Relaxed structures from a DFT study of the aqueous equilibrium [Sn(H2O)6]⁴⁺ + Cl⁻ ⇌ [SnCl(H2O)5]³⁺ + H2O

They can include metastable forms and fragments. Learned potentials proposed many of the starting structures.

A dissolved species (1 Cl, 12 H, 6 O and 1 Sn atoms, charge +3, singlet), relaxed in B3LYP-D4 in a continuum of water:
20
pbc="F F F"
Sn -0.351 0.217 0.14
Cl -2.197 1.475 0.799
O -0.615 -1.445 1.578
O -0.497 0.762 -1.996
O 0.854 2.097 -0.139
O 1.288 -0.945 -0.5
O -1.642 -1.27 -0.927
O 0.803 0.63 1.983
H -0.836 -1.217 2.501
H -1.17 -2.207 1.331
H 0.312 1.048 -2.461
H -0.945 0.108 -2.565
H 0.479 2.804 -0.698
H 1.771 1.963 -0.447
H 1.969 -1.164 0.169
H 1.752 -0.645 -1.308
H -2.483 -1.542 -0.514
H -1.199 -2.088 -1.224
H 1.419 -0.055 2.304
H 1.29 1.475 1.974

A dissolved species (1 Cl, 10 H, 5 O and 1 Sn atoms, charge +3, singlet), relaxed in B3LYP-D4 in a continuum of water:
17
pbc="F F F"
Sn 0.532 -0.074 0.113
Cl 2.768 -0.573 0.495
O 0.888 1.784 -0.849
O 0.293 1.034 1.91
O -0.196 -1.782 1.155
O 0.412 -1.132 -1.729
O -1.505 0.425 -0.24
H 0.154 2.17 -1.369
H 1.711 1.914 -1.362
H -0.012 1.961 1.842
H -0.192 0.615 2.65
H 0.185 -2.659 0.944
H -1.166 -1.894 1.211
H 0.626 -0.635 -2.545
H -0.405 -1.643 -1.904
H -2.073 0.63 0.53
H -2.02 -0.142 -0.849

A dissolved species (1 Cl, 12 H, 6 O and 1 Sn atoms, charge +3, singlet), relaxed in B3LYP-D4 in a continuum of water:
20
pbc="F F F"
Sn 0.145 -0.275 0.313
Cl 0.962 -1.705 1.956
O -0.209 1.365 1.803
O -0.798 -1.925 -0.827
O -2.009 -0.394 0.817
O 1.898 1.065 0.366
O -0.577 1.092 -1.119
O 1.606 -1.054 -1.203
H -0.739 2.123 1.49
H -0.538 1.14 2.693
H -0.186 -2.408 -1.413
H -1.594 -1.723 -1.355
H -2.356 0.205 1.503
H -2.4 -1.273 0.984
H 2.28 1.369 -0.48
H 1.794 1.848 0.938
H -1.41 0.858 -1.576
H 0.055 1.406 -1.797
H 2.558 -1.029 -0.99
H 1.515 -0.688 -2.104

A dissolved species (1 Cl, 12 H, 6 O and 1 Sn atoms, charge +3, singlet), relaxed in B3LYP-D4 in a continuum of water:
20
pbc="F F F"
Sn 0.143 -0.291 0.262
Cl 0.929 -1.79 1.861
O -0.253 1.362 1.738
O -0.845 -1.76 -1.05
O -1.985 -0.58 0.896
O 1.911 1.022 0.421
O -0.621 1.107 -1.113
O 1.59 -1.016 -1.28
H -1.046 1.899 1.55
H -0.307 1.117 2.681
H -0.252 -2.387 -1.506
H -1.574 -2.275 -0.657
H -2.655 -0.154 0.327
H -2.211 -0.33 1.812
H 2.401 1.264 -0.387
H 1.747 1.843 0.923
H -1.017 0.759 -1.938
H -0.043 1.86 -1.351
H 2.534 -1.081 -1.041
H 1.554 -0.566 -2.146

A dissolved species with 12 outer waters (1 Cl, 34 H, 17 O and 1 Sn atoms, charge +3, singlet), relaxed in B3LYP-D4 in a continuum of water:
53
pbc="F F F"
Sn 1.04 -0.432 -0.889
Cl 2.833 -1.966 -1.133
O 1.903 0.927 -2.249
O 1.883 0.569 0.762
O -0.011 -1.712 0.36
O -0.059 -1.288 -2.5
O -0.533 0.972 -0.78
H 1.739 1.974 -2.123
H 2.846 0.794 -2.448
H 1.843 1.591 0.713
H 1.435 0.35 1.642
H 0.483 -2.25 1.082
H -0.896 -1.387 0.749
H 0.399 -1.283 -3.416
H -0.977 -0.893 -2.604
H -0.752 1.373 0.131
H -1.374 0.709 -1.252
O 1.037 -3.084 2.246
H 0.408 -2.77 2.937
H 1.91 -2.764 2.526
O 1.584 3.367 -1.916
H 0.732 3.679 -2.261
H 1.522 3.429 -0.925
O -3.526 -2.104 -0.814
H -2.895 -2.803 -1.13
H -4.417 -2.476 -0.889
O -2.296 -1.043 1.344
H -2.419 -0.08 1.325
H -2.892 -1.414 0.643
O -0.94 -1.818 3.642
H -1.625 -1.66 2.956
H -1.407 -1.936 4.483
O 1.537 3.129 0.743
H 2.102 3.681 1.347
H 0.635 3.102 1.124
O -0.914 2.057 1.535
H -1.803 2.274 1.853
H -0.499 1.465 2.21
O 1.154 -1.299 -4.761
H 0.685 -1.782 -5.461
H 1.275 -0.401 -5.111
O 0.595 0.352 3.041
H 0.088 -0.439 3.356
H 1.076 0.695 3.809
O -2.414 -0.125 -2.258
H -2.944 0.298 -2.951
H -2.992 -0.787 -1.796
O 3.185 4.613 2.291
H 2.817 5.467 2.57
H 3.452 4.18 3.117
O -1.566 -3.732 -1.777
H -0.91 -3.042 -1.994
H -1.136 -4.275 -1.098

A dissolved species with 12 outer waters (1 Cl, 36 H, 18 O and 1 Sn atoms, charge +3, singlet), relaxed in B3LYP-D4 in a continuum of water:
56
pbc="F F F"
Sn -1.218 0.758 -0.799
Cl -3.433 1.007 -1.599
O -1.784 -0.15 1.157
O -0.262 0.263 -2.753
O -0.685 2.621 -1.855
O 0.727 0.733 -0.076
O -1.501 -1.395 -1.16
O -1.641 2.386 0.685
H -1.505 0.388 1.949
H -1.397 -1.055 1.328
H 0.705 0.072 -2.669
H -0.672 -0.497 -3.265
H 0.213 2.661 -2.306
H -0.821 3.489 -1.403
H 0.94 0.266 0.827
H 1.431 0.467 -0.752
H -2.284 -1.843 -0.721
H -0.709 -1.992 -1.029
H -1.221 2.26 1.577
H -1.502 3.331 0.42
O 2.314 -0.083 -1.964
H 3.062 0.468 -2.239
H 2.688 -0.936 -1.62
O 3.843 -1.41 1.715
H 4.57 -0.767 1.672
H 4.128 -2.067 2.371
O -0.669 1.463 2.973
H 0.186 0.989 2.963
H -0.949 1.575 3.916
O 0.463 -3.11 -0.656
H 0.363 -3.98 -1.07
H 1.426 -2.881 -0.713
O 1.644 2.888 -3.068
H 2.36 3.014 -2.425
H 1.892 2.087 -3.558
O 1.312 -0.374 2.134
H 2.238 -0.706 2.066
H 0.741 -1.178 2.164
O -0.49 -2.401 1.786
H -0.158 -2.847 0.969
H -0.843 -3.091 2.367
O 3.067 -2.348 -0.751
H 3.418 -2.079 0.134
H 3.719 -2.958 -1.129
O -3.614 -2.575 -0.099
H -3.491 -3.528 0.036
H -3.796 -2.223 0.788
O -1.193 4.82 -0.36
H -1.932 5.413 -0.569
H -0.476 5.386 -0.031
O -1.399 -1.655 -4.175
H -1.676 -2.328 -3.532
H -0.804 -2.12 -4.785
O -1.445 1.764 5.561
H -2.284 1.318 5.762
H -1.596 2.689 5.812
